Relaxed structures: Li(110) on Sr-ended SrZrO3(101) (orthorhombic perovskite structure)

The metal film is strained to fit the substrate, and the learned potential PET-MAD placed it. DFT then relaxed the substrate's upper half and the film's two nearest planes, with the rest of the film rigid.

The interface (64 Li, 48 O, 16 Sr and 16 Zr atoms), relaxed in r2SCAN+rVV10:
144
Lattice="8.2028 -8.1875 0 8.2028 8.1875 0 0 0 27.9057" pbc="T T F"
O 4.224 2.042 5.5
O 12.426 2.042 5.5
O 10.363 -3.95 5.731
O 8.1 -2.052 5.691
O 2.164 -0.163 5.724
O 10.367 -0.163 5.724
O 10.363 4.237 5.731
O 8.1 6.135 5.691
Zr 4.192 -4.167 5.963
Zr 8.323 -4.082 5.985
Zr 0.126 -0.016 5.985
Zr 8.329 -0.016 5.985
Zr 4.196 0.063 5.964
Zr 12.399 0.063 5.964
Zr 4.192 4.021 5.963
Zr 8.323 4.106 5.985
O 4.343 -2.051 6.148
O 12.546 -2.051 6.148
O 8.42 -6.143 6.199
O 8.42 2.044 6.199
O 6.255 -4.208 6.287
O 6.255 0.105 6.282
O 14.457 0.106 6.282
O 6.255 3.98 6.287
Sr 2.253 -2.051 7.576
Sr 10.456 -2.051 7.576
Sr 6.393 -2.047 7.815
Sr 6.393 6.141 7.815
O 8.586 -3.769 7.916
O 0.383 -0.325 7.916
O 8.586 -0.325 7.916
O 3.889 0.325 7.914
O 12.092 0.325 7.914
O 3.889 3.769 7.914
O 12.092 3.769 7.914
O 8.586 4.418 7.916
Sr 6.082 2.047 8.014
Sr 14.284 2.047 8.014
Sr 10.238 -6.141 8.07
Sr 10.238 2.047 8.07
O 7.993 -6.139 9.685
O 3.775 -2.05 9.684
O 11.975 -2.047 9.714
O 14.422 -0.329 9.733
O 8.011 2.044 9.653
O 6.23 -3.78 9.798
O 6.226 -0.322 9.765
O 6.215 4.398 9.774
Zr 4.165 -4.073 10.011
Zr 8.297 -4.072 10.023
Zr 0.064 -0.015 10.02
Zr 4.167 -0.02 9.999
Zr 8.282 -0.01 10.023
Zr 12.381 -0.008 10.009
Zr 4.154 4.104 10.001
Zr 8.279 4.104 10.015
O 10.318 -4.47 10.201
O 4.514 2.038 10.181
O 12.726 2.051 10.189
O 10.317 3.758 10.24
O 2.108 0.316 10.251
O 10.324 0.331 10.258
O 8.509 -2.043 10.404
O 8.48 6.135 10.399
Sr 2.321 -2.039 11.821
Sr 6.27 -2.039 11.821
Sr 10.547 -2.004 11.847
Sr 6.247 6.12 11.803
Sr 6.274 -6.086 11.918
Sr 6.24 2.046 11.915
O 8.016 -7.855 12.043
Sr 10.105 -6.155 11.985
O 12.495 -3.759 12.029
O 4.327 -3.716 12.033
O 4.346 -0.376 12.014
O 12.589 -0.349 12.028
O 8.054 0.364 12.05
Sr 10.105 2.053 11.992
O 8.058 3.729 12.04
O 8.14 -4.426 12.067
Li 12.339 -4.005 13.844
Li 4.244 -0.254 13.84
Li 8.358 -4.108 13.902
Li 4.244 -3.84 13.897
Li 12.624 -0.117 13.875
Li 16.24 0.005 13.862
Li 8.136 0.186 13.909
Li 8.139 3.965 13.86
Li 6.807 -2.053 15.434
Li 10.219 -1.45 15.374
Li 11.02 1.992 15.383
Li 9.634 6.065 15.367
Li 6.157 -5.679 15.467
Li 2.134 1.315 15.471
Li 5.41 1.911 15.46
Li 6.224 5.652 15.499
Li 8.274 2.568 16.643
Li 11.094 -3.975 16.736
Li 4.174 -1.495 16.776
Li 15.19 0.148 16.992
Li 8.579 -5.459 17.399
Li 12.582 -1.338 17.401
Li 6.671 0.119 17.435
Li 10.771 4.192 17.401
Li 6.003 -3.757 17.599
Li 8.638 -2.21 17.623
Li 10.06 0.389 17.607
Li 5.623 3.602 17.643
Li 1.517 -0.548 17.696
Li 12.697 1.895 17.667
Li 7.884 5.407 17.696
Li 3.713 1.361 17.756
Li 6.788 -5.622 19.89
Li 4.225 -4.087 19.89
Li 8.839 -3.575 19.89
Li 6.276 -2.04 19.89
Li 10.89 -1.528 19.89
Li 3.712 -0.505 19.89
Li 8.326 0.007 19.89
Li 12.94 0.518 19.89
Li 1.149 1.03 19.89
Li 5.763 1.542 19.89
Li 10.377 2.054 19.89
Li 3.2 3.077 19.89
Li 7.814 3.589 19.89
Li 5.25 5.124 19.89
Li 9.864 5.636 19.89
Li 7.301 7.171 19.89
Li 9.095 -5.366 22.346
Li 6.532 -3.831 22.346
Li 11.146 -3.319 22.346
Li 3.969 -2.296 22.346
Li 8.583 -1.784 22.346
Li 13.197 -1.273 22.346
Li 1.405 -0.761 22.346
Li 6.019 -0.249 22.346
Li 10.633 0.263 22.346
Li 15.247 0.774 22.346
Li 3.456 1.286 22.346
Li 8.07 1.798 22.346
Li 12.684 2.309 22.346
Li 5.507 3.333 22.346
Li 10.121 3.845 22.346
Li 7.557 5.38 22.346

The substrate's slab alone (48 O, 16 Sr and 16 Zr atoms), relaxed in r2SCAN+rVV10:
80
Lattice="8.2028 -8.1875 0 8.2028 8.1875 0 0 0 27.9057" pbc="T T F"
O 4.224 2.042 5.5
O 12.426 2.042 5.5
O 10.363 -3.95 5.731
O 8.1 -2.052 5.691
O 2.164 -0.163 5.724
O 10.367 -0.163 5.724
O 10.363 4.237 5.731
O 8.1 6.135 5.691
Zr 4.192 -4.167 5.963
Zr 8.323 -4.082 5.985
Zr 0.126 -0.016 5.985
Zr 8.329 -0.016 5.985
Zr 4.196 0.063 5.964
Zr 12.399 0.063 5.964
Zr 4.192 4.021 5.963
Zr 8.323 4.106 5.985
O 4.343 -2.051 6.148
O 12.546 -2.051 6.148
O 8.42 -6.143 6.199
O 8.42 2.044 6.199
O 6.255 -4.208 6.287
O 6.255 0.105 6.282
O 14.457 0.106 6.282
O 6.255 3.98 6.287
Sr 2.253 -2.051 7.576
Sr 10.456 -2.051 7.576
Sr 6.393 -2.047 7.815
Sr 6.393 6.141 7.815
O 8.586 -3.769 7.916
O 0.383 -0.325 7.916
O 8.586 -0.325 7.916
O 3.889 0.325 7.914
O 12.092 0.325 7.914
O 3.889 3.769 7.914
O 12.092 3.769 7.914
O 8.586 4.418 7.916
Sr 6.082 2.047 8.014
Sr 14.284 2.047 8.014
Sr 10.238 -6.141 8.07
Sr 10.238 2.047 8.07
O 7.98 -6.14 9.686
O 3.728 -2.046 9.717
O 11.943 -2.047 9.717
O 7.979 2.047 9.685
O 6.22 -3.73 9.774
O 6.22 -0.367 9.773
O 14.427 -0.359 9.77
O 6.227 4.464 9.769
Zr 4.166 -4.092 10.02
Zr 8.272 -4.069 10.037
Zr 0.076 -0.026 10.035
Zr 4.167 0 10.02
Zr 8.271 -0.023 10.04
Zr 12.373 -0.003 10.021
Zr 4.175 4.096 10.02
Zr 8.278 4.12 10.036
O 2.113 0.395 10.238
O 10.315 0.368 10.25
O 4.59 2.048 10.172
O 12.781 2.046 10.18
O 10.316 3.706 10.24
O 10.317 -4.45 10.252
O 8.547 6.142 10.443
O 8.526 -2.047 10.453
Sr 10.619 -2.059 11.798
Sr 2.428 -2.047 11.819
Sr 6.207 -2.044 11.804
Sr 6.224 6.142 11.808
Sr 6.289 -6.151 11.913
Sr 6.286 2.062 11.921
O 8.06 -7.825 12.032
Sr 9.966 -6.134 11.974
O 8.062 -4.478 12.031
O 4.321 -3.727 12.007
O 12.552 -3.743 12.007
O 4.319 -0.366 12.007
O 12.54 -0.36 12.005
O 8.055 0.38 12.03
Sr 9.976 2.044 11.967
O 8.059 3.732 12.031

The strained film alone (64 Li atoms), relaxed in r2SCAN+rVV10:
64
Lattice="8.2028 -8.1875 0 8.2028 8.1875 0 0 0 27.9057" pbc="T T F"
Li 0.185 0.08 14.905
Li 4.264 4.117 14.942
Li 9.089 -3.38 15.107
Li 6.323 -2.043 15.077
Li 3.538 -0.701 15.15
Li 8.359 0.003 15.147
Li 13.185 0.731 15.13
Li 10.402 2.048 15.081
Li 2.225 2.074 15.136
Li 7.641 3.41 15.133
Li 6.325 6.192 15.104
Li 7.042 -5.417 15.164
Li 4.226 -4.059 15.204
Li 11.118 -1.318 15.181
Li 5.585 1.381 15.169
Li 9.672 5.47 15.173
Li 11.063 -3.496 17.44
Li 1.524 -0.565 17.424
Li 6.007 -0.354 17.445
Li 15.169 0.607 17.422
Li 5.625 3.531 17.426
Li 8.948 -5.471 17.486
Li 6.53 -3.757 17.477
Li 3.874 -2.377 17.53
Li 8.639 -1.764 17.48
Li 13.055 -1.382 17.483
Li 10.625 0.363 17.478
Li 3.651 1.4 17.499
Li 7.975 1.754 17.457
Li 12.748 2.322 17.463
Li 10.081 3.713 17.466
Li 7.725 5.518 17.498
Li 6.788 -5.622 19.89
Li 4.225 -4.087 19.89
Li 8.839 -3.575 19.89
Li 6.276 -2.04 19.89
Li 10.89 -1.528 19.89
Li 3.712 -0.505 19.89
Li 8.326 0.007 19.89
Li 12.94 0.518 19.89
Li 1.149 1.03 19.89
Li 5.763 1.542 19.89
Li 10.377 2.054 19.89
Li 3.2 3.077 19.89
Li 7.814 3.589 19.89
Li 5.25 5.124 19.89
Li 9.864 5.636 19.89
Li 7.301 7.171 19.89
Li 9.095 -5.366 22.346
Li 6.532 -3.831 22.346
Li 11.146 -3.319 22.346
Li 3.969 -2.296 22.346
Li 8.583 -1.784 22.346
Li 13.197 -1.273 22.346
Li 1.405 -0.761 22.346
Li 6.019 -0.249 22.346
Li 10.633 0.263 22.346
Li 15.247 0.774 22.346
Li 3.456 1.286 22.346
Li 8.07 1.798 22.346
Li 12.684 2.309 22.346
Li 5.507 3.333 22.346
Li 10.121 3.845 22.346
Li 7.557 5.38 22.346

The substrate's slab alone (48 O, 16 Sr and 16 Zr atoms), relaxed in r2SCAN+rVV10:
80
Lattice="8.2028 -8.1875 0 8.2028 8.1875 0 0 0 27.9057" pbc="T T F"
O 4.224 2.042 5.5
O 12.426 2.042 5.5
O 10.363 -3.95 5.731
O 8.1 -2.052 5.691
O 2.164 -0.163 5.724
O 10.367 -0.163 5.724
O 10.363 4.237 5.731
O 8.1 6.135 5.691
Zr 4.192 -4.167 5.963
Zr 8.323 -4.082 5.985
Zr 0.126 -0.016 5.985
Zr 8.329 -0.016 5.985
Zr 4.196 0.063 5.964
Zr 12.399 0.063 5.964
Zr 4.192 4.021 5.963
Zr 8.323 4.106 5.985
O 4.343 -2.051 6.148
O 12.546 -2.051 6.148
O 8.42 -6.143 6.199
O 8.42 2.044 6.199
O 6.255 -4.208 6.287
O 6.255 0.105 6.282
O 14.457 0.106 6.282
O 6.255 3.98 6.287
Sr 2.253 -2.051 7.576
Sr 10.456 -2.051 7.576
Sr 6.393 -2.047 7.815
Sr 6.393 6.141 7.815
O 8.586 -3.769 7.916
O 0.383 -0.325 7.916
O 8.586 -0.325 7.916
O 3.889 0.325 7.914
O 12.092 0.325 7.914
O 3.889 3.769 7.914
O 12.092 3.769 7.914
O 8.586 4.418 7.916
Sr 6.082 2.047 8.014
Sr 14.284 2.047 8.014
Sr 10.238 -6.141 8.07
Sr 10.238 2.047 8.07
O 7.948 -6.14 9.674
O 3.723 -2.046 9.722
O 11.926 -2.046 9.722
O 7.948 2.047 9.674
O 6.225 -3.712 9.774
O 6.225 -0.381 9.773
O 14.428 -0.381 9.773
O 6.225 4.476 9.773
Zr 4.166 -4.094 10.015
Zr 8.286 -4.069 10.03
Zr 0.083 -0.024 10.03
Zr 4.165 0.002 10.015
Zr 8.286 -0.024 10.03
Zr 12.368 0.002 10.015
Zr 4.166 4.094 10.015
Zr 8.286 4.118 10.03
O 10.319 -4.515 10.215
O 2.116 0.424 10.214
O 10.319 0.424 10.214
O 4.606 2.048 10.169
O 12.809 2.048 10.169
O 10.319 3.673 10.215
O 8.565 -2.046 10.441
O 8.565 6.141 10.441
Sr 2.435 -2.048 11.837
Sr 6.214 -2.046 11.776
Sr 10.638 -2.048 11.837
Sr 6.214 6.141 11.776
Sr 6.317 -6.14 11.893
Sr 6.317 2.048 11.893
O 8.084 -7.814 12.032
Sr 9.99 -6.14 11.982
O 8.084 -4.464 12.033
O 4.311 -3.724 12.006
O 12.514 -3.724 12.006
O 4.311 -0.369 12.006
O 12.514 -0.369 12.006
O 8.084 0.373 12.032
Sr 9.99 2.048 11.982
O 8.084 3.723 12.033

The strained film alone (64 Li atoms), relaxed in r2SCAN+rVV10:
64
Lattice="8.2028 -8.1875 0 8.2028 8.1875 0 0 0 27.9057" pbc="T T F"
Li 9.016 -6.396 14.395
Li 6.453 -4.861 14.395
Li 11.067 -4.349 14.395
Li 3.889 -3.326 14.395
Li 8.503 -2.814 14.395
Li 13.117 -2.302 14.395
Li 5.94 -1.279 14.395
Li 10.554 -0.767 14.395
Li 15.168 -0.255 14.395
Li 3.377 0.256 14.395
Li 7.991 0.768 14.395
Li 12.605 1.28 14.395
Li 5.427 2.303 14.395
Li 10.041 2.815 14.395
Li 7.478 4.35 14.395
Li 9.529 6.397 14.395
Li 6.715 -6.655 16.75
Li 8.766 -4.608 16.75
Li 6.203 -3.073 16.75
Li 10.817 -2.562 16.75
Li 3.639 -1.538 16.75
Li 8.253 -1.026 16.75
Li 12.867 -0.515 16.75
Li 1.076 -0.003 16.75
Li 5.69 0.509 16.75
Li 10.304 1.021 16.75
Li 3.127 2.044 16.75
Li 7.741 2.556 16.75
Li 12.355 3.067 16.75
Li 5.177 4.091 16.75
Li 9.791 4.603 16.75
Li 7.228 6.138 16.75
Li 9.022 -6.401 19.184
Li 6.458 -4.866 19.184
Li 11.072 -4.355 19.184
Li 3.895 -3.331 19.184
Li 8.509 -2.819 19.184
Li 13.123 -2.308 19.184
Li 5.946 -1.284 19.184
Li 10.56 -0.773 19.184
Li 15.174 -0.261 19.184
Li 3.382 0.251 19.184
Li 7.996 0.763 19.184
Li 12.611 1.274 19.184
Li 5.433 2.298 19.184
Li 10.047 2.809 19.184
Li 7.484 4.345 19.184
Li 9.534 6.391 19.184
Li 6.715 -6.657 21.64
Li 8.765 -4.61 21.64
Li 6.202 -3.075 21.64
Li 10.816 -2.564 21.64
Li 3.639 -1.54 21.64
Li 8.253 -1.028 21.64
Li 12.867 -0.517 21.64
Li 1.075 -0.005 21.64
Li 5.689 0.507 21.64
Li 10.303 1.018 21.64
Li 3.126 2.042 21.64
Li 7.74 2.554 21.64
Li 12.354 3.065 21.64
Li 5.177 4.089 21.64
Li 9.791 4.6 21.64
Li 7.227 6.136 21.64
